Relaxed crystal structures

Y10Ga3Si3 (P-62m), relaxed in r2SCAN+rVV10:
{"group": "P-62m", "cell": {"a": 8.481, "c": 6.52}, "sites": [["Y", "3f", 0.2439, 0, 0], ["Y", "3g", 0.7544, 0, 0.5], ["Y", "4h", "1/3", "2/3", 0.2483], ["Ga", "3f", 0.6012, 0, 0], ["Si", "3g", 0.3952, 0, 0.5]]}

ScNi2Al (Fm-3m), relaxed in r2SCAN+rVV10:
{"group": "Fm-3m", "cell": {"a": 5.991}, "sites": [["Sc", "4a", 0, 0, 0], ["Ni", "8c", 0.25, 0.25, 0.25], ["Al", "4b", 0.5, 0.5, 0.5]]}

SrNi4As2 (R-3m), relaxed in r2SCAN+rVV10:
{"group": "R-3m", "cell": {"a": 3.973, "c": 23.52}, "sites": [["Sr", "3a", 0, 0, 0], ["Ni", "6c", 0, 0, 0.1454], ["Ni", "6c", 0, 0, 0.4462], ["As", "6c", 0, 0, 0.2445]]}

SrNi4As2 (P42/mnm), relaxed in r2SCAN+rVV10:
{"group": "P4_2/mnm", "cell": {"a": 7.474, "c": 3.647}, "sites": [["Sr", "2b", 0, 0, 0.5], ["Ni", "8i", 0.0822, 0.3479, 0], ["As", "4g", 0.2233, 0.7767, 0]]}

Sr2CuIn3 (Cm), relaxed in r2SCAN+rVV10:
{"group": "Cm", "cell": {"a": 11.477, "b": 4.834, "c": 7.905, "beta": 132.47}, "sites": [["Sr", "2a", 0, 0, 0], ["Sr", "2a", 0.1003, 0, 0.5952], ["Cu", "2a", 0.3814, 0, 0.5655], ["In", "2a", 0.3843, 0, 0.2061], ["In", "2a", 0.689, 0, 0.9803], ["In", "2a", 0.7299, 0, 0.4131]]}

Sr2CuIn3 (P3m1), relaxed in r2SCAN+rVV10:
{"group": "P3m1", "cell": {"a": 4.827, "c": 8.33}, "sites": [["Sr", "1a", 0, 0, 0.24], ["Sr", "1a", 0, 0, 0.7719], ["Cu", "1b", "1/3", "2/3", 0.0133], ["In", "1b", "1/3", "2/3", 0.4831], ["In", "1c", "2/3", "1/3", 0.5368], ["In", "1c", "2/3", "1/3", 0.997]]}

Li3La3In8 (Immm), relaxed in r2SCAN+rVV10:
{"group": "Immm", "cell": {"a": 4.777, "b": 10.439, "c": 14.031}, "sites": [["Li", "2a", 0, 0, 0], ["Li", "4h", 0, 0.3129, 0.5], ["La", "2d", 0.5, 0, 0.5], ["La", "4j", 0.5, 0, 0.2044], ["In", "8l", 0, 0.1376, 0.3484], ["In", "8l", 0, 0.2085, 0.1343]]}

Li3Ca3In8 (Immm), relaxed in r2SCAN+rVV10:
{"group": "Immm", "cell": {"a": 4.687, "b": 10.665, "c": 13.611}, "sites": [["Li", "2a", 0, 0, 0], ["Li", "4h", 0, 0.3146, 0.5], ["Ca", "2d", 0.5, 0, 0.5], ["Ca", "4j", 0.5, 0, 0.2062], ["In", "8l", 0, 0.1353, 0.3456], ["In", "8l", 0, 0.2102, 0.128]]}
